Relaxed point defects in Zn3WN4 (Pmn21)

Each is one defect in a periodic cell, named by the atoms that it adds and removes. Nearby atoms may have rearranged, and its site needn't be the most stable one. Unless it was free, the lattice is the bulk crystal's, which may come from another functional.

Li in place of one Zn atom (LiN32W8Zn23, charge +1), loosely relaxed in r2SCAN:
64
Lattice="6.5143 5.6347 -5.308 6.5143 -5.6347 -5.308 -6.5143 5.6347 -5.308" pbc="T T T"
Zn 3.3 4.697 -13.291
W 6.631 4.816 -13.249
N 5.056 3.835 -12.807
N 8.109 3.851 -12.611
N 3.238 6.603 -12.465
Zn 4.875 3.75 -10.713
Zn 1.603 4.093 -10.744
W 3.213 0.796 -10.592
Zn 6.438 0.958 -10.607
W 9.713 0.976 -10.624
Zn 8.145 3.748 -10.586
W 3.243 6.62 -10.609
Zn 1.679 9.445 -10.641
N 8.148 1.828 -9.998
N 4.655 1.862 -9.988
N 3.262 4.825 -10.012
N 1.697 7.54 -9.992
N 1.444 0.988 -9.772
N 6.485 4.616 -9.842
N -0.022 4.684 -9.849
N 0.625 -0.267 -9.73
W 6.534 -0.962 -7.981
Zn -1.644 1.854 -7.983
Zn 4.885 1.876 -7.983
Zn 8.12 1.887 -7.974
W 0.011 4.676 -7.976
Zn 3.255 4.724 -7.978
W 6.499 4.675 -7.972
Zn 3.32 -0.956 -7.942
Zn 1.614 1.846 -7.9
Zn -3.252 4.671 -7.949
Zn -1.63 7.513 -7.946
Zn 1.59 7.547 -7.947
N 8.093 -1.861 -7.357
N 6.507 0.798 -7.35
N -1.513 3.773 -7.371
N 1.559 3.773 -7.379
N 5.014 -1.853 -7.342
N 4.947 3.796 -7.341
N 8.054 3.801 -7.334
N -0.012 6.434 -7.338
N -0.02 0.835 -7.189
N 3.273 0.946 -7.156
N 3.229 6.627 -7.189
N -3.266 6.56 -7.149
Li 6.289 -4.491 -5.515
Zn -1.509 3.676 -5.362
Zn 4.606 3.661 -5.426
Zn 4.851 -1.866 -5.317
W 3.261 0.939 -5.291
Zn 6.508 0.994 -5.324
Zn 1.633 3.756 -5.325
Zn 0.007 0.915 -5.166
N 4.655 -3.734 -4.662
N 3.246 -0.812 -4.665
N -1.723 1.82 -4.686
N 1.734 1.846 -4.681
N 4.811 1.855 -4.681
N -3.071 4.715 -4.718
N 3.246 4.833 -4.683
N 0.022 4.677 -4.532
Zn -1.647 1.872 -2.652
Zn 1.629 1.836 -2.625
N -0.023 0.805 -2.159

Li in place of one Zn atom (LiN32W8Zn23, charge +3, atomic moments summing to 1.4 μB), loosely relaxed in r2SCAN:
64
Lattice="6.5143 5.6347 -5.308 6.5143 -5.6347 -5.308 -6.5143 5.6347 -5.308" pbc="T T T"
W 6.511 4.649 -13.252
Zn 3.342 4.709 -13.242
N 4.979 3.709 -12.647
N 8.063 3.776 -12.632
N 3.243 6.623 -12.506
Zn 1.628 4.102 -10.822
Zn 6.546 0.903 -10.675
Zn 4.901 3.752 -10.651
W 9.736 0.949 -10.636
Zn 8.148 3.765 -10.611
W 3.258 6.657 -10.649
Zn 1.641 9.443 -10.615
W 3.216 1.064 -10.482
N 4.829 1.8 -9.992
N 8.206 1.83 -10.028
N 3.269 4.863 -10.033
N 1.716 7.519 -10.021
N -0.149 4.766 -9.921
N 6.5 4.634 -9.796
N 0.027 10.352 -9.832
N 1.797 2.3 -9.568
N 1.425 2.963 -8.544
W 0.05 4.537 -8.13
Zn 3.544 4.844 -8.085
W 6.475 -0.934 -7.98
Zn -1.611 1.833 -7.991
Zn 8.134 1.881 -7.998
Zn 1.628 7.514 -7.995
Zn 3.228 -0.934 -7.921
Zn 4.885 1.86 -7.924
Zn -3.258 4.707 -7.918
W 6.543 4.657 -7.943
Zn -1.569 7.431 -7.911
N 4.959 -1.833 -7.361
N 8.061 -1.845 -7.435
N 6.522 0.815 -7.355
N -1.49 3.802 -7.412
N 0.127 6.248 -7.397
N -0.132 0.703 -7.255
N 4.993 3.771 -7.312
N 8.085 3.793 -7.329
N 3.251 6.582 -7.204
N 3.362 0.895 -7.065
Li 1.554 1.623 -7.104
N -3.273 6.631 -7.027
Zn 6.26 -4.823 -5.392
Zn 4.776 -1.886 -5.363
Zn 6.503 1.073 -5.35
Zn 4.899 3.741 -5.273
Zn -1.653 3.809 -5.341
Zn -0.082 0.894 -5.242
W 3.316 0.923 -5.238
N 1.676 1.81 -4.77
Zn 1.679 3.739 -4.82
N 4.751 -3.78 -4.703
N -1.735 1.909 -4.701
N 3.279 4.823 -4.685
N -3.262 4.934 -4.65
N 3.239 -0.834 -4.612
N 4.824 1.853 -4.607
N -0.037 4.686 -4.548
Zn 1.624 1.834 -2.657
Zn -1.619 1.908 -2.68
N 0.01 0.82 -2.042

Li in place of one Zn atom (LiN32W8Zn23, charge +2, atomic moments summing to 0.7 μB), loosely relaxed in r2SCAN:
64
Lattice="6.5143 5.6347 -5.308 6.5143 -5.6347 -5.308 -6.5143 5.6347 -5.308" pbc="T T T"
W 6.645 4.598 -13.267
N 8.036 3.572 -12.684
N 5.03 3.865 -12.662
N 3.29 6.576 -12.505
Zn 6.509 0.93 -10.666
W 9.785 0.929 -10.625
Zn 0.026 0.958 -10.576
W 3.26 0.974 -10.634
Zn 8.121 3.687 -10.587
Zn 1.63 3.801 -10.624
Zn 4.884 3.786 -10.644
W 3.281 6.58 -10.625
Zn 1.665 9.368 -10.643
N 1.733 1.867 -10.103
N 8.232 1.789 -9.996
N 4.808 1.869 -10.018
N 3.272 4.828 -10.002
N 1.726 7.444 -10.029
N -0.011 4.675 -9.837
N 6.526 4.683 -9.829
N 0.041 10.262 -9.801
Li 1.658 2.215 -8.203
Zn 5.192 2.029 -8.123
Zn -1.928 2.092 -8.078
Zn 3.197 -1.041 -8.034
Zn 9.777 -0.95 -7.979
W 6.484 -0.939 -7.964
Zn 8.143 1.859 -7.964
W -0.015 4.7 -7.968
Zn 3.262 4.686 -7.969
W 6.528 4.711 -7.958
Zn 1.636 7.333 -8.012
Zn -1.635 7.551 -8.027
Zn -3.272 4.742 -7.914
N 8.053 3.789 -7.353
N -0.062 6.478 -7.376
N 4.911 -1.801 -7.338
N 8.036 -1.785 -7.346
N 6.499 0.831 -7.334
N -1.557 3.812 -7.303
N 4.98 3.807 -7.349
N 1.528 3.923 -7.306
N -3.231 6.636 -7.199
N 3.29 6.572 -7.171
N 0.913 0.611 -7.072
N 2.297 0.669 -7.065
Zn 4.866 -1.843 -5.313
W 3.107 0.933 -5.261
Zn 6.494 0.934 -5.302
Zn -1.641 3.772 -5.292
Zn 1.636 3.8 -5.308
Zn 4.878 3.763 -5.322
Zn 0.016 0.977 -5.179
N 4.719 1.811 -4.854
N 4.822 -3.793 -4.69
N -1.696 1.844 -4.687
N -3.272 4.834 -4.703
N 3.282 4.81 -4.687
N 3.19 -0.819 -4.647
N 1.723 1.888 -4.553
N -0.011 4.683 -4.509
Zn -1.622 1.894 -2.638
Zn 1.606 1.918 -2.52
N -0.008 0.825 -2.004

Li in place of one Zn atom (LiN80W20Zn59, charge -1), loosely relaxed in r2SCAN:
160
Lattice="-13.0286 0 0 -6.5143 -5.6347 10.6161 -6.5143 11.2695 5.308" pbc="T T T"
Zn -14.643 1.862 2.621
Zn -11.416 1.861 2.62
Zn -8.136 1.873 2.641
Zn -4.894 1.872 2.64
Zn -9.776 4.688 2.648
Zn -3.255 4.688 2.648
W -13.029 -0.973 2.66
W -6.515 -0.958 2.657
Zn -9.778 -0.942 2.65
Zn -3.252 -0.942 2.65
W -13.029 4.677 2.651
W -6.515 4.682 2.655
N -13.029 0.82 3.253
N -6.515 0.813 3.274
N -14.572 3.792 3.267
N -11.487 3.791 3.267
N -8.06 3.796 3.27
N -4.97 3.795 3.27
N -13.029 6.447 3.272
N -6.514 6.45 3.273
N -16.286 6.595 3.441
N -9.772 6.595 3.441
N -9.77 0.965 3.454
N -3.26 0.965 3.454
Zn -14.664 -1.867 5.305
Zn -11.393 -1.867 5.306
Zn -8.152 -1.87 5.307
Zn -4.877 -1.87 5.307
Zn -13.028 0.944 5.28
Zn -6.514 0.945 5.307
W -16.287 0.961 5.312
W -9.77 0.961 5.312
Zn -14.661 3.763 5.298
Zn -11.395 3.762 5.298
Zn -8.151 3.767 5.302
Zn -4.877 3.767 5.302
W -16.283 6.591 5.305
Zn -13.029 6.58 5.307
W -9.774 6.59 5.305
Zn -6.514 6.589 5.307
Zn -17.914 9.419 5.306
Zn -14.676 9.406 5.307
Zn -11.382 9.405 5.307
Zn -8.145 9.419 5.305
N -16.286 -0.808 5.931
N -9.771 -0.808 5.931
N -14.737 1.844 5.923
N -11.32 1.844 5.923
N -8.224 1.849 5.926
N -4.805 1.848 5.925
N -16.283 4.821 5.925
N -9.774 4.821 5.925
N -17.824 7.473 5.92
N -14.74 7.478 5.924
N -11.317 7.478 5.923
N -8.234 7.473 5.92
N -16.286 10.456 5.936
N -9.772 10.456 5.936
N -13.029 -0.954 6.104
N -6.515 -0.96 6.097
N -13.029 4.674 6.102
N -6.514 4.677 6.098
N -19.544 10.246 6.137
N -13.029 10.298 6.103
Zn -17.938 -3.777 7.977
Zn -14.652 -3.759 7.962
Zn -11.405 -3.76 7.961
Zn -8.12 -3.778 7.979
W -13.029 -0.95 7.965
W -6.515 -0.953 7.961
Zn -16.289 -0.944 7.964
Zn -9.769 -0.944 7.965
Zn -17.924 1.873 7.957
Zn -14.648 1.875 7.955
Zn -11.41 1.875 7.953
Zn -8.134 1.874 7.958
W -19.543 4.68 7.961
Zn -16.285 4.696 7.961
W -13.029 4.68 7.965
Zn -9.773 4.696 7.961
Zn -17.92 7.516 7.953
Zn -14.65 7.511 7.959
Zn -11.408 7.511 7.957
Zn -8.138 7.516 7.954
N -18.002 -1.839 8.575
N -14.573 -1.835 8.582
N -11.485 -1.835 8.582
N -8.056 -1.839 8.576
N -13.029 0.82 8.584
N -6.515 0.817 8.583
N -17.998 3.796 8.578
N -14.574 3.795 8.579
N -11.483 3.794 8.58
N -8.059 3.797 8.578
N -19.543 6.449 8.577
N -13.029 6.449 8.581
N -21.099 9.423 8.593
N -17.988 9.422 8.593
N -14.574 9.43 8.582
N -11.484 9.429 8.582
N -16.285 0.966 8.75
N -9.773 0.966 8.75
N -16.285 6.599 8.753
N -9.773 6.599 8.753
Li -19.543 -4.698 10.64
W -16.272 -4.672 10.615
Zn -13.029 -4.699 10.612
W -9.785 -4.672 10.615
Zn -17.909 -1.894 10.61
Zn -14.665 -1.877 10.619
Zn -11.393 -1.876 10.619
Zn -8.15 -1.894 10.61
Zn -19.544 0.94 10.618
Zn -13.029 0.949 10.62
W -16.287 0.962 10.614
W -9.77 0.962 10.614
Zn -21.181 3.767 10.613
Zn -17.904 3.767 10.613
Zn -14.663 3.767 10.618
Zn -11.393 3.767 10.618
Zn -19.543 6.583 10.614
W -16.286 6.597 10.617
Zn -13.029 6.571 10.628
W -9.771 6.597 10.617
N -17.759 -3.774 11.239
N -14.715 -3.788 11.233
N -11.343 -3.789 11.232
N -8.298 -3.775 11.239
N -16.287 -0.805 11.229
N -9.771 -0.804 11.23
N -21.253 1.846 11.233
N -17.833 1.846 11.232
N -14.743 1.843 11.234
N -11.314 1.843 11.233
N -16.287 4.828 11.237
N -9.769 4.828 11.237
N -21.253 7.482 11.234
N -17.832 7.481 11.234
N -14.745 7.482 11.232
N -11.313 7.482 11.231
N -19.544 -0.965 11.404
N -13.029 -0.953 11.41
N -19.543 4.674 11.401
N -13.029 4.668 11.391
Zn -21.164 1.875 13.267
Zn -17.923 1.874 13.266
Zn -14.649 1.886 13.271
Zn -11.409 1.886 13.269
Zn -22.803 4.707 13.281
W -19.543 4.677 13.266
Zn -16.283 4.707 13.281
W -13.028 4.679 13.268
N -13.029 6.426 13.844
N -21.086 3.794 13.886
N -18 3.793 13.885
N -14.583 3.797 13.889
N -11.474 3.796 13.889
N -19.543 6.445 13.88
N -22.8 6.613 14.05
N -16.287 6.613 14.05

Ta in place of one W atom (N32TaW7Zn24, charge +1), loosely relaxed in r2SCAN:
64
Lattice="6.5143 5.6347 -5.308 6.5143 -5.6347 -5.308 -6.5143 5.6347 -5.308" pbc="T T T"
W 6.5 4.628 -13.294
N 4.931 3.801 -12.656
N 8.083 3.822 -12.653
N 3.294 6.656 -12.5
Zn 4.868 3.752 -10.651
W 3.263 0.94 -10.615
W 9.755 0.948 -10.612
Zn 6.503 0.969 -10.631
Zn 1.603 3.725 -10.647
Zn 8.147 3.759 -10.649
W 3.258 6.613 -10.638
Zn 1.658 9.424 -10.613
N 1.71 1.815 -9.988
N 8.239 1.849 -10.002
N 4.777 1.852 -9.998
N -0.009 4.734 -10.009
N 3.212 4.816 -10.009
N 1.731 7.504 -10.024
N -0.003 10.307 -9.862
N 6.517 -0.889 -9.756
N 6.504 4.655 -9.807
Ta 0.228 4.919 -8.127
Zn 3.574 4.889 -8.099
Zn 3.271 -0.938 -7.976
Zn 9.762 -0.922 -7.956
Zn 1.562 1.773 -7.972
Zn -1.539 1.856 -7.975
Zn 4.875 1.87 -7.982
Zn 8.148 1.877 -7.984
W 6.515 4.668 -7.951
Zn -1.644 7.542 -7.995
Zn 1.624 7.591 -7.992
W 6.511 -0.912 -7.915
N 8.068 -1.827 -7.351
N 6.515 0.876 -7.36
N 4.96 -1.833 -7.348
N -0.025 0.7 -7.316
N 4.968 3.781 -7.326
N 8.071 3.792 -7.336
N -0.018 6.629 -7.319
N 3.233 0.985 -7.19
N -3.249 6.606 -7.179
N 3.206 6.587 -7.194
N 0.864 3.404 -7.054
N -0.72 3.519 -7.138
Zn 6.5 1.01 -5.357
Zn 6.5 -4.697 -5.306
Zn 4.888 -1.879 -5.317
Zn -0.002 0.929 -5.303
W 3.248 0.964 -5.325
Zn -1.543 3.767 -5.281
Zn 4.856 3.783 -5.297
Zn 1.579 3.743 -5.203
N 4.783 -3.796 -4.684
N 3.27 -0.824 -4.706
N -1.72 1.828 -4.675
N 4.77 1.866 -4.713
N -3.199 4.799 -4.72
N 3.212 4.818 -4.696
N 1.714 1.797 -4.648
Zn 2.971 -0.731 -2.789
Zn -1.613 1.914 -2.654
Zn 1.595 1.908 -2.636
N -0.015 0.802 -2.037

Ta in place of one W atom (N80TaW19Zn60, charge -1), loosely relaxed in r2SCAN:
160
Lattice="-13.0286 0 0 -6.5143 -5.6347 10.6161 -6.5143 11.2695 5.308" pbc="T T T"
Ta -13.028 4.675 2.648
W -13.029 -0.965 2.652
Zn -9.774 -0.952 2.652
W -6.515 -0.961 2.656
Zn -3.261 -0.952 2.652
Zn -14.654 1.884 2.658
Zn -11.398 1.885 2.657
Zn -8.136 1.87 2.657
Zn -4.886 1.871 2.653
Zn -9.786 4.674 2.659
W -6.514 4.679 2.651
Zn -3.245 4.674 2.658
N -13.026 0.798 3.267
N -6.511 0.808 3.274
N -14.627 3.76 3.285
N -11.431 3.76 3.288
N -8.049 3.79 3.27
N -4.979 3.79 3.272
N -13.031 6.507 3.29
N -6.514 6.45 3.273
N -9.764 0.941 3.451
N -3.261 0.942 3.45
N -16.294 6.602 3.452
N -9.763 6.603 3.451
Zn -14.669 -1.869 5.302
Zn -11.391 -1.869 5.307
Zn -8.15 -1.87 5.307
Zn -4.88 -1.869 5.311
Zn -13.028 0.948 5.3
Zn -6.515 0.943 5.311
W -16.287 0.95 5.311
W -9.768 0.951 5.311
Zn -14.671 3.761 5.276
Zn -11.387 3.761 5.28
Zn -8.157 3.767 5.299
Zn -4.87 3.765 5.301
W -16.292 6.595 5.313
Zn -13.031 6.584 5.281
W -9.767 6.596 5.312
Zn -6.519 6.577 5.305
Zn -17.905 9.395 5.306
Zn -14.661 9.391 5.301
Zn -11.392 9.39 5.301
Zn -8.149 9.397 5.306
N -16.286 -0.818 5.933
N -9.77 -0.818 5.932
N -14.743 1.833 5.928
N -11.312 1.833 5.928
N -8.226 1.845 5.923
N -4.801 1.843 5.923
N -16.289 4.828 5.935
N -9.767 4.829 5.935
N -17.84 7.479 5.928
N -14.749 7.478 5.934
N -11.311 7.477 5.933
N -8.221 7.481 5.929
N -16.282 10.451 5.925
N -9.773 10.452 5.925
N -13.03 -0.962 6.098
N -6.516 -0.962 6.102
N -13.03 4.67 6.106
N -6.515 4.67 6.1
N -19.542 10.307 6.096
N -13.027 10.306 6.102
Zn -17.924 -3.761 7.959
Zn -14.654 -3.764 7.959
Zn -11.409 -3.763 7.961
Zn -8.138 -3.763 7.957
W -13.028 -0.957 7.962
W -6.513 -0.957 7.966
Zn -16.283 -0.941 7.969
Zn -9.767 -0.941 7.968
Zn -17.922 1.872 7.956
Zn -14.649 1.873 7.955
Zn -11.406 1.874 7.954
Zn -8.134 1.872 7.957
W -19.543 4.677 7.962
Zn -16.283 4.692 7.96
W -13.029 4.676 7.962
Zn -9.771 4.692 7.961
Zn -17.929 7.504 7.955
Zn -14.651 7.502 7.956
Zn -11.415 7.503 7.955
Zn -8.137 7.504 7.957
N -17.992 -1.845 8.567
N -14.569 -1.844 8.579
N -11.483 -1.842 8.577
N -8.062 -1.847 8.567
N -13.028 0.812 8.581
N -6.514 0.817 8.569
N -17.998 3.795 8.578
N -14.575 3.792 8.58
N -11.482 3.793 8.578
N -8.059 3.795 8.579
N -19.546 6.446 8.584
N -13.031 6.447 8.583
N -21.091 9.423 8.58
N -17.998 9.421 8.583
N -14.572 9.423 8.581
N -11.487 9.422 8.584
N -16.284 0.966 8.749
N -9.772 0.966 8.749
N -16.291 6.598 8.756
N -9.774 6.598 8.756
Zn -19.542 -4.688 10.619
W -16.28 -4.683 10.614
Zn -13.028 -4.69 10.62
W -9.776 -4.683 10.613
Zn -17.92 -1.867 10.618
Zn -14.665 -1.871 10.615
Zn -11.39 -1.869 10.611
Zn -8.137 -1.866 10.618
Zn -19.54 0.915 10.629
Zn -13.024 0.942 10.619
W -16.278 0.962 10.615
W -9.776 0.963 10.614
Zn -21.182 3.759 10.613
Zn -17.91 3.759 10.611
Zn -14.667 3.762 10.61
Zn -11.396 3.763 10.608
Zn -19.542 6.578 10.619
W -16.287 6.594 10.617
Zn -13.028 6.577 10.615
W -9.772 6.594 10.617
N -17.822 -3.808 11.227
N -14.74 -3.792 11.238
N -11.316 -3.79 11.235
N -8.234 -3.808 11.227
N -16.274 -0.805 11.229
N -9.781 -0.804 11.228
N -21.263 1.847 11.228
N -17.819 1.848 11.229
N -14.731 1.847 11.234
N -11.321 1.849 11.234
N -16.287 4.824 11.232
N -9.775 4.825 11.232
N -21.255 7.479 11.233
N -17.831 7.479 11.235
N -14.741 7.476 11.23
N -11.318 7.476 11.232
N -19.542 -0.968 11.331
N -13.028 -0.964 11.403
N -19.546 4.675 11.404
N -13.031 4.674 11.408
Zn -21.145 1.867 13.273
Zn -17.943 1.864 13.274
Zn -14.649 1.872 13.265
Zn -11.406 1.87 13.266
Zn -22.805 4.69 13.267
W -19.545 4.685 13.269
Zn -16.29 4.689 13.267
W -13.031 4.679 13.271
N -21.092 3.809 13.884
N -18 3.806 13.885
N -14.575 3.796 13.888
N -11.488 3.794 13.888
N -13.03 6.448 13.888
N -19.545 6.454 13.892
N -22.803 6.596 14.057
N -16.287 6.595 14.056

Ta in place of one W atom (N80TaW19Zn60, atomic moments summing to 0.8 μB), relaxed in r2SCAN:
160
Lattice="-13.0286 0 0 -6.5143 -5.6347 10.6161 -6.5143 11.2695 5.308" pbc="T T T"
Ta -13.029 4.677 2.65
W -13.029 -0.962 2.656
Zn -9.775 -0.953 2.653
W -6.515 -0.96 2.659
Zn -3.261 -0.952 2.654
Zn -14.656 1.879 2.656
Zn -11.394 1.879 2.658
Zn -8.136 1.866 2.658
Zn -4.884 1.867 2.655
Zn -9.782 4.671 2.652
W -6.514 4.681 2.653
Zn -3.25 4.671 2.651
N -13.025 0.805 3.271
N -6.511 0.81 3.277
N -14.626 3.761 3.284
N -11.432 3.762 3.289
N -8.049 3.79 3.269
N -4.98 3.79 3.272
N -13.028 6.52 3.29
N -6.513 6.456 3.275
N -16.286 6.601 3.447
N -9.768 6.601 3.447
N -9.763 0.941 3.452
N -3.259 0.941 3.452
Zn -14.667 -1.871 5.304
Zn -11.393 -1.871 5.309
Zn -8.15 -1.872 5.308
Zn -4.88 -1.872 5.313
W -16.287 0.949 5.313
Zn -13.028 0.947 5.303
W -9.768 0.949 5.313
Zn -6.514 0.941 5.312
Zn -14.668 3.756 5.277
Zn -11.39 3.754 5.283
Zn -8.153 3.763 5.299
Zn -4.873 3.76 5.303
W -16.29 6.593 5.309
Zn -13.032 6.585 5.284
W -9.769 6.593 5.309
Zn -6.518 6.578 5.306
Zn -17.908 9.395 5.307
Zn -14.66 9.394 5.305
Zn -11.394 9.393 5.306
Zn -8.147 9.397 5.307
N -16.285 -0.82 5.934
N -9.771 -0.82 5.933
N -14.743 1.834 5.93
N -11.312 1.832 5.931
N -8.227 1.844 5.925
N -4.801 1.842 5.925
N -16.288 4.825 5.93
N -9.768 4.824 5.93
N -17.837 7.475 5.929
N -14.75 7.477 5.935
N -11.311 7.476 5.934
N -8.225 7.478 5.93
N -16.283 10.448 5.928
N -9.773 10.449 5.928
N -13.03 -0.962 6.101
N -6.516 -0.963 6.104
N -13.03 4.672 6.101
N -6.515 4.671 6.099
N -19.542 10.307 6.101
N -13.028 10.307 6.104
Zn -17.922 -3.763 7.959
Zn -14.655 -3.764 7.958
Zn -11.407 -3.762 7.961
Zn -8.139 -3.765 7.956
W -13.028 -0.957 7.963
W -6.513 -0.958 7.966
Zn -16.283 -0.943 7.968
Zn -9.767 -0.943 7.967
Zn -17.92 1.872 7.955
Zn -14.65 1.873 7.955
Zn -11.406 1.874 7.955
Zn -8.134 1.872 7.955
W -19.544 4.678 7.961
Zn -16.283 4.691 7.958
W -13.03 4.678 7.959
Zn -9.773 4.691 7.959
Zn -17.927 7.504 7.957
Zn -14.654 7.504 7.96
Zn -11.413 7.504 7.958
Zn -8.14 7.505 7.959
N -17.992 -1.846 8.569
N -14.569 -1.844 8.581
N -11.483 -1.841 8.579
N -8.061 -1.848 8.568
N -13.027 0.814 8.583
N -6.513 0.819 8.57
N -17.999 3.794 8.579
N -14.574 3.792 8.579
N -11.484 3.793 8.578
N -8.059 3.794 8.579
N -19.547 6.448 8.583
N -13.032 6.449 8.582
N -21.089 9.423 8.581
N -18 9.421 8.585
N -14.573 9.424 8.583
N -11.488 9.422 8.586
N -16.284 0.965 8.753
N -9.771 0.965 8.752
N -16.291 6.595 8.757
N -9.775 6.595 8.756
Zn -19.541 -4.691 10.62
W -16.28 -4.684 10.617
Zn -13.027 -4.691 10.621
W -9.775 -4.684 10.616
Zn -17.923 -1.871 10.615
Zn -14.661 -1.875 10.612
Zn -11.394 -1.874 10.61
Zn -8.133 -1.869 10.613
Zn -19.538 0.916 10.62
Zn -13.023 0.942 10.616
W -16.279 0.959 10.617
W -9.773 0.96 10.615
Zn -21.18 3.763 10.61
Zn -17.912 3.762 10.609
Zn -14.665 3.763 10.609
Zn -11.399 3.764 10.607
Zn -19.542 6.579 10.617
W -16.288 6.59 10.618
Zn -13.028 6.576 10.615
W -9.772 6.591 10.617
N -17.82 -3.806 11.233
N -14.74 -3.792 11.241
N -11.315 -3.791 11.24
N -8.233 -3.806 11.231
N -16.276 -0.811 11.23
N -9.779 -0.811 11.228
N -21.26 1.847 11.229
N -17.82 1.847 11.232
N -14.733 1.845 11.234
N -11.317 1.847 11.235
N -16.288 4.819 11.235
N -9.775 4.82 11.235
N -21.256 7.477 11.235
N -17.831 7.477 11.237
N -14.742 7.473 11.231
N -11.316 7.473 11.234
N -19.542 -0.967 11.334
N -13.028 -0.964 11.406
N -19.546 4.676 11.408
N -13.032 4.674 11.411
Zn -21.152 1.879 13.263
Zn -17.932 1.878 13.268
Zn -14.651 1.875 13.264
Zn -11.401 1.874 13.266
Zn -22.808 4.692 13.268
W -19.546 4.686 13.272
Zn -16.288 4.692 13.269
W -13.031 4.679 13.273
N -21.091 3.807 13.891
N -18.002 3.806 13.892
N -14.575 3.794 13.891
N -11.488 3.793 13.891
N -13.03 6.449 13.891
N -19.544 6.456 13.893
N -22.802 6.595 14.061
N -16.287 6.595 14.061

Zr in place of one W atom (N32W7Zn24Zr, atomic moments summing to 1.6 μB), loosely relaxed in r2SCAN:
64
Lattice="6.5143 5.6347 -5.308 6.5143 -5.6347 -5.308 -6.5143 5.6347 -5.308" pbc="T T T"
W 6.512 4.706 -13.281
N 4.971 3.827 -12.652
N 8.054 3.825 -12.653
N 3.24 6.57 -12.477
W 3.26 0.959 -10.618
Zn 6.513 0.968 -10.614
W 9.765 0.959 -10.62
Zn 1.614 3.767 -10.628
Zn 4.881 3.762 -10.631
Zn 8.144 3.761 -10.632
Zn 0 6.528 -10.603
W 3.249 6.585 -10.617
Zn 1.635 9.403 -10.621
N 1.716 1.826 -10.009
N 4.78 1.86 -9.975
N 8.245 1.859 -9.975
N 0 4.656 -9.962
N 3.26 4.817 -9.992
N 1.718 7.488 -9.999
N 6.514 4.672 -9.844
N -0.001 10.318 -9.835
W 6.513 -0.956 -7.966
Zn 3.268 -0.949 -7.967
Zn 9.758 -0.948 -7.968
Zn -1.657 1.876 -7.975
Zn 1.656 1.874 -7.976
Zn 4.898 1.866 -7.952
Zn 8.13 1.866 -7.952
Zn 3.284 4.666 -7.961
W 6.512 4.685 -7.973
Zn -1.605 7.535 -7.971
Zn 1.606 7.531 -7.973
Zr 0.001 4.633 -7.922
N 4.963 -1.855 -7.374
N 8.064 -1.855 -7.376
N 0 0.839 -7.36
N 6.514 0.813 -7.36
N -1.718 3.714 -7.285
N 1.717 3.714 -7.286
N 4.999 3.79 -7.338
N 8.026 3.791 -7.339
N 0 6.607 -7.277
N 3.274 0.935 -7.169
N -3.243 6.601 -7.187
N 3.244 6.601 -7.188
Zn 6.514 -4.687 -5.316
Zn 4.9 -1.868 -5.319
Zn -0.001 0.947 -5.327
W 3.263 0.95 -5.308
Zn -1.65 3.761 -5.315
Zn 1.648 3.76 -5.316
Zn 4.878 3.767 -5.313
N 4.795 -3.81 -4.701
N 3.253 -0.82 -4.684
N -1.712 1.825 -4.694
N 1.712 1.825 -4.693
N 4.795 1.852 -4.69
N -3.267 4.831 -4.682
N 3.265 4.83 -4.684
N 0 4.674 -4.525
Zn 3.228 -0.97 -2.652
Zn -1.629 1.872 -2.669
Zn 1.629 1.871 -2.668
N -0.001 0.824 -2.037
